Relaxed point defects in Ge19Sn3Si4 (P1)

Each is one defect in a periodic cell, named by the atoms that it adds and removes. Nearby atoms may have rearranged, and its site needn't be the most stable one. Unless it was free, the lattice is the bulk crystal's, which may come from another functional.

One Sn vacancy (Ge76Si16Sn11, charge -2), loosely relaxed in r2SCAN+rVV10:
103
Lattice="-11.3097 -0.0379 -0.0004 5.6218 0.0393 11.232 0.0655 19.4959 0.0355" pbc="T T T"
Ge -9.852 9.729 0.018
Ge -7.005 12.603 0.022
Ge -9.792 4.141 0.09
Ge -4.14 4.17 0.075
Sn -6.963 18.326 0.647
Sn -0.635 18.42 0.644
Ge -2.722 16.867 1.269
Ge 0.087 2.676 1.403
Ge -5.648 2.753 1.397
Ge -2.78 5.648 1.441
Ge -8.451 5.662 1.422
Ge -5.624 8.314 1.408
Ge 0.026 8.344 1.423
Ge -8.454 11.177 1.407
Ge -2.823 11.181 1.405
Ge -0.02 14.036 1.385
Ge -5.639 14.106 1.421
Ge -8.905 16.709 1.848
Sn -4.672 18.18 2.427
Ge -1.395 4.123 2.744
Ge -7.116 4.152 2.78
Si -4.233 6.953 2.839
Si 1.418 6.984 2.847
Ge -7.04 9.759 2.811
Ge -1.423 9.759 2.819
Ge -4.212 12.644 2.799
Ge 1.392 12.598 2.807
Si -1.365 15.488 2.781
Si -7.161 15.342 2.904
Sn 1.095 0.851 3.123
Sn -4.696 1.291 3.345
Ge 0.464 16.781 3.848
Ge -8.508 2.64 4.148
Ge -5.615 5.506 4.213
Ge 0.041 5.513 4.22
Ge -8.445 8.309 4.219
Ge -2.801 8.306 4.232
Ge -5.595 11.172 4.216
Ge 0.006 11.166 4.225
Ge -2.747 14.045 4.187
Ge -2.706 2.696 4.27
Ge -8.455 13.865 4.265
Ge -5.705 16.684 4.269
Ge -0.833 1.368 5.1
Ge -6.67 1.409 5.226
Si -7.01 6.943 5.6
Si -1.357 6.951 5.609
Ge -4.195 9.758 5.635
Ge 1.447 9.771 5.627
Ge -1.376 12.635 5.632
Si -4.189 15.37 5.572
Si 1.504 15.398 5.562
Ge -4.126 4.16 5.675
Ge 1.527 4.154 5.664
Ge -6.997 12.546 5.674
Sn -0.818 18.298 5.758
Sn -6.657 18.364 6.053
Ge -2.723 16.773 6.87
Ge 0 2.733 6.971
Ge -5.659 2.766 6.993
Ge -2.815 5.68 7.04
Ge 2.831 5.703 7.014
Ge -5.642 8.332 7.023
Ge 0.011 8.352 7.026
Ge -2.819 11.222 7.036
Ge 2.837 11.197 7.042
Ge 0 14.123 7.027
Ge -5.638 14.071 7.056
Ge 2.839 16.78 7.061
Sn -4.571 18.228 8.011
Sn 0.92 18.208 8.081
Ge -1.446 4.17 8.356
Ge 4.187 4.222 8.363
Si 1.398 6.988 8.449
Ge -1.425 9.777 8.426
Ge 4.227 9.765 8.439
Ge 1.388 12.633 8.403
Si -4.262 6.968 8.454
Ge -4.268 12.607 8.46
Si -1.496 15.417 8.461
Si 4.219 15.433 8.506
Sn -4.707 1.329 8.953
Sn 0.929 1.319 8.973
Ge -5.638 5.519 9.841
Ge 0.016 5.543 9.823
Ge -2.829 8.332 9.834
Ge 2.834 8.327 9.849
Ge -5.674 11.153 9.836
Ge -0.002 11.194 9.83
Ge 2.778 14.031 9.827
Ge -2.755 2.767 9.887
Ge 2.891 2.783 9.883
Ge -2.845 14.012 9.866
Ge -5.677 16.767 9.884
Ge -0.227 16.789 9.965
Ge 4.644 1.406 10.845
Ge -1.025 1.376 10.9
Si -1.386 6.976 11.217
Si 4.276 6.982 11.237
Ge 1.42 9.777 11.236
Ge 4.213 12.624 11.23
Si 1.405 15.484 11.198
Si -4.247 15.413 11.258

One Sn vacancy (Ge76Si16Sn11, charge -4), loosely relaxed in r2SCAN+rVV10:
103
Lattice="-11.3097 -0.0379 -0.0004 5.6218 0.0393 11.232 0.0655 19.4959 0.0355" pbc="T T T"
Ge -7.008 12.592 0.028
Ge -9.772 4.091 0.079
Ge -4.115 4.152 0.06
Si -9.816 15.4 0.057
Sn -6.884 18.268 0.522
Sn -0.595 18.372 0.796
Ge -2.692 16.774 1.308
Ge 0.115 2.624 1.415
Ge -5.621 2.728 1.374
Ge -8.443 5.63 1.409
Ge -2.763 5.632 1.43
Ge -5.614 8.3 1.401
Ge 0.033 8.338 1.408
Ge -8.451 11.168 1.413
Ge -2.826 11.19 1.409
Ge -5.674 14.13 1.434
Ge 0.003 14.071 1.411
Ge -8.994 16.994 1.804
Sn -4.647 18.17 2.339
Ge -1.38 4.092 2.73
Ge -7.109 4.11 2.765
Si -4.226 6.933 2.828
Si 1.418 6.961 2.826
Ge -7.05 9.727 2.807
Ge -1.419 9.754 2.811
Ge -4.271 12.621 2.798
Ge 1.4 12.602 2.807
Si -7.232 15.468 2.812
Si -1.397 15.432 2.872
Sn 1.077 0.712 3.122
Sn -4.664 1.261 3.322
Ge 0.317 16.895 3.879
Ge -8.517 2.579 4.113
Ge -5.611 5.481 4.198
Ge 0.045 5.497 4.202
Ge -8.45 8.278 4.209
Ge -2.802 8.297 4.221
Ge -5.633 11.153 4.216
Ge 0.011 11.163 4.222
Ge -8.476 13.953 4.22
Ge -2.803 13.988 4.194
Ge -5.691 16.697 4.217
Ge -2.688 2.676 4.268
Ge -0.861 1.301 5.132
Ge -6.65 1.386 5.202
Si 1.42 15.445 5.521
Ge 1.544 4.132 5.631
Si -7.005 6.921 5.592
Si -1.352 6.938 5.594
Ge -4.202 9.748 5.626
Ge 1.452 9.757 5.617
Ge -7.031 12.591 5.638
Ge -1.379 12.62 5.635
Si -4.203 15.373 5.569
Ge -4.117 4.14 5.663
Sn -0.918 18.244 5.867
Sn -6.649 18.339 6.029
Ge 0.011 2.727 6.938
Ge -5.642 2.737 6.984
Ge -2.809 5.667 7.03
Ge 2.837 5.678 7.005
Ge -5.641 8.319 7.017
Ge 0.013 8.341 7.019
Ge -2.823 11.208 7.029
Ge 2.836 11.205 7.02
Ge 0.006 14.123 7.018
Ge -2.783 16.757 6.963
Ge 2.823 16.769 7.013
Ge -5.655 14.086 7.05
Sn 0.931 18.211 8.04
Sn -4.653 18.184 8.065
Ge -1.438 4.15 8.342
Ge -7.103 4.163 8.355
Si -4.254 6.954 8.449
Si 1.404 6.972 8.438
Ge -1.428 9.763 8.423
Ge 4.23 9.77 8.426
Ge -4.269 12.608 8.44
Ge 1.375 12.608 8.399
Si -1.483 15.385 8.484
Si 4.189 15.435 8.509
Sn 0.978 1.323 8.921
Sn -4.696 1.299 8.959
Ge -5.617 5.494 9.836
Ge 0.028 5.522 9.813
Ge -2.819 8.313 9.832
Ge 2.841 8.318 9.836
Ge -5.664 11.153 9.834
Ge -0.006 11.177 9.834
Ge 2.792 13.985 9.823
Ge -2.71 2.717 9.882
Ge 2.932 2.757 9.886
Ge -2.865 13.997 9.877
Ge -0.121 16.755 9.922
Ge -5.723 16.736 9.954
Ge -0.941 1.33 10.857
Ge 4.658 1.342 10.867
Si -1.375 6.952 11.211
Si 4.29 6.969 11.223
Ge -4.217 9.761 11.24
Ge 1.432 9.769 11.234
Si 1.446 15.428 11.201
Ge 4.247 12.628 11.25

One Sn vacancy (Ge76Si16Sn11, charge -1, atomic moments summing to 0.5 μB), relaxed in r2SCAN+rVV10:
103
Lattice="-11.3097 -0.0379 -0.0004 5.6218 0.0393 11.232 0.0655 19.4959 0.0355" pbc="T T T"
Ge -9.85 9.727 0.019
Ge -7.003 12.603 0.029
Ge -9.788 4.172 0.062
Ge -4.142 4.174 0.067
Si -9.855 15.385 0.074
Sn -6.957 18.31 0.639
Sn -0.787 18.47 0.586
Ge -2.74 16.835 1.347
Ge -5.651 2.754 1.385
Ge 0.065 2.766 1.391
Ge -8.45 5.664 1.422
Ge -2.803 5.673 1.429
Ge -5.632 8.328 1.405
Ge 0.025 8.342 1.419
Ge -8.453 11.175 1.411
Ge -2.815 11.172 1.409
Ge -0.013 14.02 1.388
Ge -5.628 14.094 1.433
Ge -8.861 16.7 1.889
Sn -4.694 18.175 2.436
Ge -1.426 4.167 2.745
Ge -7.13 4.133 2.773
Si -4.251 6.966 2.836
Si 1.418 6.987 2.843
Ge -7.041 9.764 2.817
Ge -1.417 9.753 2.822
Ge -4.204 12.629 2.805
Ge 1.399 12.591 2.816
Si -1.343 15.457 2.804
Si -7.14 15.324 2.919
Sn 0.992 0.919 3.057
Sn -4.694 1.293 3.333
Ge 0.47 16.75 3.857
Ge -8.515 2.593 4.131
Ge -5.629 5.505 4.2
Ge 0.04 5.521 4.214
Ge -8.447 8.31 4.216
Ge -2.802 8.303 4.229
Ge -5.591 11.167 4.225
Ge 0.011 11.158 4.23
Ge -2.745 14.028 4.199
Ge -2.714 2.708 4.262
Ge -8.442 13.851 4.276
Ge -5.694 16.666 4.285
Ge -0.861 1.363 5.1
Ge -6.671 1.384 5.209
Ge 1.518 4.132 5.638
Si -7.016 6.941 5.593
Si -1.355 6.954 5.607
Ge -4.187 9.755 5.636
Ge 1.453 9.769 5.631
Ge -1.367 12.624 5.639
Si -4.173 15.365 5.588
Si 1.515 15.383 5.567
Ge -4.134 4.172 5.665
Ge -6.987 12.54 5.689
Sn -0.795 18.288 5.745
Sn -6.644 18.348 6.061
Ge -2.699 16.767 6.875
Ge -0.008 2.728 6.961
Ge -5.668 2.766 6.967
Ge -2.817 5.684 7.035
Ge 2.821 5.692 6.995
Ge -5.644 8.333 7.012
Ge 0.011 8.354 7.025
Ge -2.817 11.22 7.044
Ge 0.007 14.114 7.033
Ge 2.84 11.193 7.05
Ge -5.631 14.076 7.073
Ge 2.847 16.768 7.067
Sn -4.554 18.218 8.02
Sn 0.92 18.192 8.072
Ge -1.446 4.175 8.348
Ge 4.186 4.222 8.347
Si -4.26 6.981 8.443
Si 1.398 6.984 8.439
Ge -1.421 9.777 8.43
Ge 4.229 9.758 8.437
Ge 1.398 12.634 8.414
Ge -4.26 12.607 8.474
Si -1.481 15.412 8.472
Si 4.232 15.448 8.532
Sn -4.688 1.339 8.924
Sn 0.917 1.306 8.962
Ge -5.642 5.536 9.818
Ge 0.012 5.549 9.818
Ge -2.828 8.334 9.835
Ge 2.83 8.328 9.842
Ge -5.671 11.145 9.834
Ge -0.001 11.196 9.834
Ge 2.792 14.031 9.84
Ge -2.747 2.774 9.889
Ge 2.875 2.786 9.86
Ge -2.845 14.024 9.882
Ge -5.649 16.785 9.925
Ge -0.207 16.784 9.971
Ge 4.679 1.489 10.833
Ge -1.027 1.365 10.9
Si -1.386 6.98 11.218
Si 4.273 6.987 11.229
Ge 1.422 9.779 11.235
Ge 4.22 12.611 11.232
Si 1.417 15.478 11.209

One Sn vacancy (Ge76Si16Sn11, charge -3, atomic moments summing to 0.6 μB), loosely relaxed in r2SCAN+rVV10:
103
Lattice="-11.3097 -0.0379 -0.0004 5.6218 0.0393 11.232 0.0655 19.4959 0.0355" pbc="T T T"
Ge -7.008 12.604 0.029
Si -9.843 15.389 0.041
Ge -9.784 4.126 0.085
Ge -4.131 4.17 0.072
Sn -6.922 18.308 0.58
Sn -0.623 18.402 0.727
Ge -2.713 16.826 1.289
Ge -5.637 2.75 1.39
Ge 0.096 2.662 1.406
Ge -2.773 5.648 1.439
Ge -8.45 5.655 1.419
Ge -5.619 8.314 1.408
Ge 0.027 8.347 1.42
Ge -8.455 11.178 1.411
Ge -2.823 11.192 1.409
Ge -5.653 14.119 1.433
Ge -0.007 14.057 1.399
Ge -8.937 16.837 1.831
Sn -4.662 18.184 2.384
Ge -1.39 4.115 2.74
Ge -7.112 4.144 2.776
Si -4.231 6.95 2.839
Si 1.416 6.98 2.841
Ge -7.046 9.75 2.81
Ge -1.422 9.763 2.818
Ge -4.24 12.634 2.803
Ge 1.396 12.606 2.81
Si -1.385 15.462 2.824
Si -7.191 15.397 2.865
Sn 1.09 0.812 3.127
Sn -4.681 1.284 3.337
Ge 0.389 16.841 3.86
Ge -8.508 2.627 4.14
Ge -5.614 5.501 4.21
Ge 0.04 5.513 4.215
Ge -8.447 8.3 4.215
Ge -2.802 8.308 4.229
Ge -5.615 11.168 4.22
Ge 0.008 11.171 4.226
Ge -2.774 14.02 4.194
Ge -5.697 16.695 4.244
Ge -2.697 2.693 4.273
Ge -8.467 13.911 4.251
Ge -0.844 1.343 5.115
Ge -6.661 1.403 5.219
Si 1.459 15.426 5.544
Si -7.007 6.94 5.599
Si -1.356 6.952 5.606
Ge -4.199 9.759 5.633
Ge 1.45 9.77 5.624
Ge -1.374 12.634 5.638
Si -4.194 15.378 5.572
Ge -4.122 4.157 5.673
Ge 1.534 4.155 5.654
Ge -7.012 12.574 5.663
Sn -0.861 18.279 5.808
Sn -6.652 18.355 6.044
Ge -2.747 16.774 6.912
Ge 0.006 2.737 6.958
Ge -5.654 2.76 6.993
Ge -2.812 5.68 7.039
Ge 2.834 5.701 7.013
Ge -5.641 8.332 7.024
Ge 0.011 8.355 7.026
Ge -2.821 11.221 7.034
Ge 2.837 11.206 7.035
Ge 0.006 14.128 7.029
Ge 2.83 16.779 7.039
Ge -5.643 14.086 7.057
Sn -4.605 18.212 8.04
Sn 0.927 18.216 8.062
Ge -1.443 4.167 8.352
Ge 4.193 4.219 8.363
Si 1.399 6.987 8.446
Ge -1.427 9.778 8.428
Ge 4.227 9.771 8.436
Ge 1.383 12.625 8.406
Si -4.259 6.967 8.455
Ge -4.268 12.611 8.452
Si -1.491 15.406 8.472
Si 4.206 15.442 8.511
Sn 0.953 1.327 8.95
Sn -4.705 1.319 8.958
Ge -5.631 5.515 9.84
Ge 0.02 5.541 9.822
Ge -2.824 8.329 9.836
Ge 2.835 8.327 9.846
Ge -5.671 11.158 9.837
Ge -0.005 11.193 9.837
Ge 2.786 14.016 9.827
Ge -2.736 2.749 9.886
Ge 2.908 2.779 9.888
Ge -2.855 14.009 9.871
Ge -5.698 16.762 9.923
Ge -0.177 16.78 9.941
Ge -0.985 1.364 10.88
Ge 4.646 1.38 10.856
Si -1.382 6.972 11.218
Si 4.281 6.982 11.234
Ge -4.226 9.769 11.247
Ge 1.426 9.78 11.239
Ge 4.23 12.633 11.241
Si 1.421 15.461 11.199

One Ge vacancy (Ge75Si16Sn12, charge -2), loosely relaxed in r2SCAN+rVV10:
103
Lattice="-11.3097 -0.0379 -0.0004 5.6218 0.0393 11.232 0.0655 19.4959 0.0355" pbc="T T T"
Si -6.999 6.92 0.026
Ge -7.012 12.579 0.025
Ge -1.359 12.592 0.026
Ge -4.154 4.144 0.109
Ge -9.747 4.153 0.052
Sn -6.589 18.302 0.419
Sn -0.943 18.35 0.413
Ge -5.614 2.66 1.446
Ge -2.774 5.647 1.434
Ge -5.61 8.329 1.411
Ge 0.027 8.341 1.423
Ge -8.452 11.149 1.404
Ge -2.8 11.186 1.42
Ge -5.626 14.066 1.419
Ge 0.034 14.087 1.403
Ge -8.435 16.718 1.371
Ge -2.774 16.735 1.372
Ge 0.185 2.743 1.466
Ge -8.433 5.624 1.473
Sn -4.579 18.222 2.445
Sn 1.065 18.258 2.452
Ge -7.038 4.138 2.824
Ge -1.391 4.138 2.77
Si -4.202 6.986 2.828
Si 1.413 6.977 2.845
Ge -7.059 9.728 2.82
Ge -1.406 9.761 2.824
Ge -4.254 12.577 2.805
Ge 1.404 12.585 2.788
Si -7.101 15.357 2.86
Si -1.439 15.374 2.855
Sn 1.274 1.339 3.529
Sn -4.955 1.218 3.628
Ge -2.766 2.637 4.16
Ge 0.044 5.533 4.232
Ge -5.578 5.567 4.196
Ge -8.456 8.287 4.232
Ge -2.789 8.32 4.232
Ge -5.642 11.146 4.225
Ge 0.01 11.175 4.22
Ge -8.486 13.92 4.197
Ge -2.837 13.965 4.212
Ge -0.007 16.715 4.241
Ge -5.731 16.724 4.261
Ge -7.983 2.751 4.696
Ge -0.901 1.391 5.221
Ge -4.177 4.111 5.615
Si -7.015 6.941 5.625
Si -1.382 6.938 5.62
Ge -4.207 9.749 5.628
Ge 1.437 9.765 5.624
Ge -7.032 12.589 5.639
Ge -1.388 12.61 5.638
Si -4.211 15.398 5.563
Si 1.465 15.371 5.583
Ge 1.545 4.225 5.706
Sn -6.876 18.627 5.754
Sn -0.97 18.355 6.039
Ge -6.039 2.778 6.667
Ge 2.966 16.739 6.889
Ge 0.033 2.785 7.019
Ge -2.865 5.638 7.02
Ge -5.643 8.338 7.034
Ge -0.014 8.353 7.031
Ge -2.824 11.189 7.03
Ge 2.829 11.208 7.023
Ge -5.643 14.075 7.041
Ge -0.014 14.099 7.033
Ge -2.849 16.797 7.003
Ge 2.807 5.762 7.09
Sn -4.863 18.22 7.822
Sn 1.091 18.182 8.009
Ge -1.446 4.201 8.366
Ge 4.185 4.251 8.385
Ge -1.439 9.76 8.441
Ge 4.223 9.783 8.437
Ge -4.274 12.581 8.417
Ge 1.367 12.602 8.408
Si -4.256 6.966 8.453
Si 1.366 7.028 8.489
Si -1.494 15.408 8.471
Si 4.169 15.393 8.48
Sn -4.853 1.338 8.726
Sn 0.989 1.299 8.971
Ge -2.819 2.74 9.774
Ge -5.628 5.539 9.845
Ge -5.659 11.152 9.84
Ge -0.01 11.176 9.835
Ge -2.843 13.959 9.824
Ge 2.805 13.958 9.824
Ge -5.688 16.737 9.809
Ge -0.02 16.724 9.839
Ge 2.926 2.796 9.936
Ge 0.014 5.545 9.857
Ge -2.818 8.3 9.852
Ge 2.83 8.351 9.86
Ge -1.019 1.374 10.832
Ge 4.75 1.433 10.875
Si 4.272 6.989 11.237
Ge -4.226 9.748 11.241
Ge 1.431 9.798 11.248
Si -4.206 15.402 11.165
Si 1.456 15.391 11.183

One Ge vacancy (Ge75Si16Sn12, charge -4), loosely relaxed in r2SCAN+rVV10:
103
Lattice="-11.3097 -0.0379 -0.0004 5.6218 0.0393 11.232 0.0655 19.4959 0.0355" pbc="T T T"
Si -7.002 6.901 0.022
Ge -7.016 12.582 0.031
Ge -9.767 4.149 0.071
Ge -4.133 4.137 0.102
Sn -6.595 18.33 0.434
Sn -0.978 18.355 0.381
Ge 0.057 2.737 1.381
Ge -2.787 5.659 1.434
Ge -5.621 8.31 1.419
Ge 0.027 8.342 1.432
Ge -8.456 11.153 1.411
Ge -2.806 11.181 1.415
Ge -5.637 14.08 1.426
Ge 0.028 14.093 1.405
Ge -2.792 16.738 1.365
Ge -8.464 16.753 1.382
Ge -5.598 2.71 1.483
Ge -8.426 5.607 1.481
Sn 1.004 18.302 2.427
Sn -4.58 18.24 2.46
Ge -1.426 4.141 2.762
Si -4.235 6.948 2.847
Si 1.409 6.962 2.845
Ge -7.067 9.722 2.823
Ge -1.417 9.755 2.832
Ge -4.262 12.579 2.803
Ge 1.4 12.592 2.795
Si -1.45 15.384 2.85
Ge -7.138 4.07 2.882
Si -7.106 15.397 2.87
Sn 1.176 1.417 3.385
Sn -4.931 1.26 3.617
Ge -2.791 2.691 4.228
Ge -5.601 5.495 4.218
Ge 0.067 5.488 4.235
Ge -8.458 8.272 4.234
Ge -2.796 8.292 4.233
Ge -5.645 11.142 4.225
Ge 0.007 11.173 4.227
Ge -8.489 13.942 4.199
Ge -2.849 13.979 4.212
Ge -0.019 16.732 4.233
Ge -5.761 16.785 4.301
Ge -7.94 2.405 4.671
Ge -0.928 1.412 5.183
Ge 1.627 4.094 5.612
Si -7.015 6.912 5.62
Si -1.353 6.927 5.615
Ge -4.204 9.741 5.627
Ge 1.446 9.763 5.625
Ge -7.032 12.597 5.635
Ge -1.389 12.625 5.637
Si -4.226 15.423 5.564
Si 1.473 15.413 5.585
Ge -4.185 4.118 5.723
Sn -6.822 18.811 5.788
Sn -0.998 18.378 6.027
Ge -5.921 2.626 6.742
Ge 2.998 16.818 6.853
Ge 0.024 2.785 6.979
Ge -2.833 5.657 7.033
Ge -5.645 8.323 7.027
Ge 0.007 8.34 7.029
Ge -2.818 11.188 7.028
Ge 2.832 11.212 7.02
Ge -5.646 14.085 7.037
Ge -0.008 14.119 7.032
Ge -2.858 16.803 7.015
Ge 2.828 5.672 7.051
Sn -4.809 18.29 7.883
Sn 1.077 18.2 7.997
Ge -7.041 4.161 8.351
Ge -1.442 4.183 8.374
Ge -1.429 9.753 8.439
Ge 4.226 9.779 8.431
Ge -4.275 12.584 8.416
Ge 1.368 12.607 8.408
Si -4.25 6.968 8.458
Si 1.397 6.98 8.458
Si -1.495 15.418 8.475
Si 4.163 15.423 8.454
Sn -4.731 1.4 8.813
Sn 0.968 1.323 8.936
Ge -5.63 5.536 9.845
Ge 0.027 5.532 9.849
Ge 2.834 8.332 9.844
Ge -5.66 11.151 9.841
Ge -0.007 11.175 9.838
Ge -2.846 13.965 9.828
Ge 2.806 13.977 9.813
Ge -5.69 16.742 9.798
Ge -0.027 16.746 9.844
Ge -2.751 2.731 9.871
Ge 2.91 2.796 9.872
Ge -2.815 8.3 9.858
Ge 4.705 1.429 10.804
Ge -0.951 1.413 10.891
Si 4.28 6.993 11.24
Ge -4.225 9.748 11.248
Ge 1.428 9.774 11.245
Si -4.213 15.414 11.168
Si 1.445 15.396 11.182
Ge 4.256 12.638 11.254

One Ge vacancy (Ge75Si16Sn12, charge -3, atomic moments summing to 0.6 μB), loosely relaxed in r2SCAN+rVV10:
103
Lattice="-11.3097 -0.0379 -0.0004 5.6218 0.0393 11.232 0.0655 19.4959 0.0355" pbc="T T T"
Si -7 6.911 0.026
Ge -7.016 12.58 0.026
Ge -1.363 12.595 0.022
Ge -4.142 4.141 0.107
Ge -9.754 4.151 0.065
Sn -6.596 18.316 0.425
Sn -0.965 18.349 0.392
Ge 0.122 2.741 1.428
Ge -2.781 5.654 1.436
Ge -5.616 8.321 1.415
Ge 0.026 8.342 1.429
Ge -8.456 11.152 1.408
Ge -2.805 11.184 1.416
Ge -5.634 14.073 1.421
Ge 0.029 14.091 1.401
Ge -8.455 16.739 1.374
Ge -2.786 16.736 1.367
Ge -5.608 2.688 1.462
Ge -8.429 5.617 1.48
Sn 1.027 18.281 2.437
Sn -4.582 18.23 2.451
Ge -1.409 4.141 2.769
Si -4.22 6.968 2.839
Si 1.408 6.969 2.847
Ge -7.064 9.725 2.822
Ge -1.413 9.758 2.827
Ge -4.261 12.578 2.802
Ge 1.399 12.591 2.79
Si -1.448 15.377 2.849
Ge -7.093 4.099 2.86
Si -7.108 15.379 2.861
Sn 1.217 1.377 3.459
Sn -4.946 1.24 3.62
Ge -2.78 2.664 4.196
Ge -5.593 5.532 4.206
Ge 0.059 5.507 4.24
Ge -8.459 8.28 4.233
Ge -2.791 8.304 4.233
Ge -5.645 11.143 4.225
Ge 0.007 11.174 4.222
Ge -8.489 13.933 4.195
Ge -2.846 13.971 4.209
Ge -0.017 16.721 4.233
Ge -5.752 16.755 4.28
Ge -7.923 2.536 4.695
Ge -0.919 1.399 5.207
Ge 1.604 4.143 5.644
Si -7.015 6.928 5.623
Si -1.363 6.934 5.619
Ge -4.207 9.743 5.628
Ge 1.442 9.766 5.624
Ge -7.034 12.593 5.635
Ge -1.389 12.617 5.636
Si -4.221 15.41 5.56
Si 1.466 15.392 5.58
Ge -4.169 4.128 5.666
Sn -6.854 18.724 5.765
Sn -0.986 18.363 6.031
Ge -5.95 2.73 6.737
Ge 2.98 16.781 6.865
Ge 0.034 2.788 6.996
Ge -2.843 5.654 7.03
Ge -5.644 8.33 7.033
Ge -0.001 8.347 7.031
Ge -2.823 11.188 7.027
Ge 2.83 11.21 7.021
Ge -5.646 14.08 7.036
Ge -0.012 14.109 7.031
Ge -2.855 16.798 7.007
Ge 2.815 5.713 7.064
Sn -4.838 18.256 7.847
Sn 1.083 18.191 8.002
Ge -7.089 4.2 8.381
Ge -1.438 4.194 8.37
Ge -1.435 9.757 8.439
Ge 4.224 9.781 8.435
Ge -4.278 12.582 8.413
Ge 1.366 12.605 8.406
Si -4.252 6.968 8.458
Si 1.383 7.001 8.472
Si -1.496 15.412 8.472
Si 4.163 15.407 8.461
Sn -4.78 1.364 8.78
Sn 0.98 1.313 8.952
Ge -2.778 2.74 9.825
Ge -5.66 11.151 9.84
Ge -0.01 11.176 9.835
Ge -2.847 13.96 9.823
Ge 2.805 13.967 9.817
Ge -5.691 16.737 9.798
Ge -0.026 16.735 9.84
Ge 2.92 2.794 9.908
Ge -5.626 5.542 9.853
Ge 0.022 5.54 9.855
Ge -2.816 8.302 9.857
Ge 2.831 8.341 9.851
Ge 4.73 1.43 10.846
Ge -0.982 1.392 10.861
Si 4.274 6.993 11.241
Ge -4.226 9.749 11.246
Ge 1.429 9.786 11.246
Si -4.211 15.408 11.163
Si 1.449 15.392 11.18

One Si vacancy (Ge76Si15Sn12, charge -2), loosely relaxed in r2SCAN+rVV10:
103
Lattice="-11.3097 -0.0379 -0.0004 5.6218 0.0393 11.232 0.0655 19.4959 0.0355" pbc="T T T"
Ge -4.205 9.75 0.02
Ge -9.852 9.763 0.044
Ge -7.036 12.604 0.033
Ge -9.771 4.159 0.078
Ge -4.117 4.179 0.064
Sn -0.991 18.335 0.335
Sn -6.652 18.308 0.361
Ge -5.614 2.745 1.38
Ge 0.046 2.754 1.392
Ge -8.454 5.673 1.441
Ge -2.795 5.686 1.434
Ge -5.636 8.336 1.428
Ge 0.016 8.361 1.424
Ge -2.824 11.192 1.419
Ge -0.004 14.066 1.394
Ge -2.791 16.735 1.363
Ge -8.491 16.76 1.405
Ge -8.48 11.226 1.461
Ge -5.681 14.083 1.462
Sn -4.649 18.194 2.41
Sn 0.833 18.1 2.522
Ge -7.084 4.159 2.757
Ge -1.423 4.177 2.76
Ge -7.075 9.768 2.826
Ge -1.421 9.778 2.833
Ge -4.277 12.601 2.82
Si -4.245 6.975 2.85
Si 1.409 7.004 2.853
Ge 1.396 12.701 2.881
Si -7.182 15.419 2.928
Si -1.404 15.417 2.865
Sn -4.652 1.295 3.333
Sn 1.037 1.257 3.3
Ge -5.613 5.516 4.223
Ge 0.035 5.545 4.227
Ge -8.47 8.319 4.24
Ge -2.829 8.343 4.238
Ge -5.713 11.221 4.246
Ge -0.013 11.206 4.23
Ge -2.809 13.958 4.199
Ge -8.359 2.701 4.275
Ge -2.692 2.719 4.286
Ge -5.703 16.747 4.278
Ge -8.755 14.274 4.399
Ge 0.342 16.217 4.374
Ge -0.906 1.309 5.205
Ge -6.584 1.332 5.254
Si -7.022 6.949 5.606
Si -1.37 6.986 5.618
Ge -4.253 9.795 5.635
Ge 1.439 9.813 5.637
Ge -7.162 12.719 5.625
Si -4.206 15.37 5.564
Ge -4.119 4.177 5.69
Ge 1.517 4.179 5.682
Ge -1.359 12.659 5.689
Sn -0.791 18.175 5.883
Sn -6.745 18.316 6.139
Ge 2.773 16.415 6.675
Ge 0.174 14.218 6.86
Ge -2.729 16.712 6.932
Ge 0.019 2.723 6.99
Ge -5.633 2.759 7.004
Ge 2.835 5.708 7.04
Ge -5.65 8.337 7.031
Ge 0.011 8.377 7.033
Ge -2.822 11.201 7.021
Ge -5.661 14.065 7.049
Ge -2.804 5.696 7.054
Ge 2.823 11.252 7.05
Sn 1.202 18.096 7.973
Sn -4.569 18.216 7.982
Ge -7.099 4.179 8.37
Ge -1.427 4.179 8.363
Ge -1.432 9.787 8.443
Ge 4.222 9.795 8.424
Ge -4.269 12.587 8.414
Ge 1.318 12.651 8.394
Si -1.41 15.328 8.404
Si 4.169 15.454 8.447
Si -4.253 6.991 8.467
Si 1.4 7.01 8.454
Sn 1.012 1.241 8.915
Sn -4.66 1.304 8.95
Ge -5.631 5.538 9.838
Ge 0.026 5.561 9.83
Ge 2.831 8.358 9.846
Ge -5.669 11.161 9.837
Ge -2.837 13.981 9.804
Ge 2.794 13.986 9.806
Ge -5.645 16.706 9.81
Ge -0.03 16.706 9.803
Ge -2.726 2.763 9.894
Ge 2.902 2.772 9.869
Ge -2.828 8.351 9.861
Ge -0.01 11.198 9.854
Ge -0.941 1.391 10.833
Ge 4.69 1.425 10.843
Si -1.382 6.986 11.232
Si 4.276 7.004 11.231
Ge 4.232 12.639 11.238
Si -4.203 15.389 11.192
Si 1.414 15.398 11.199
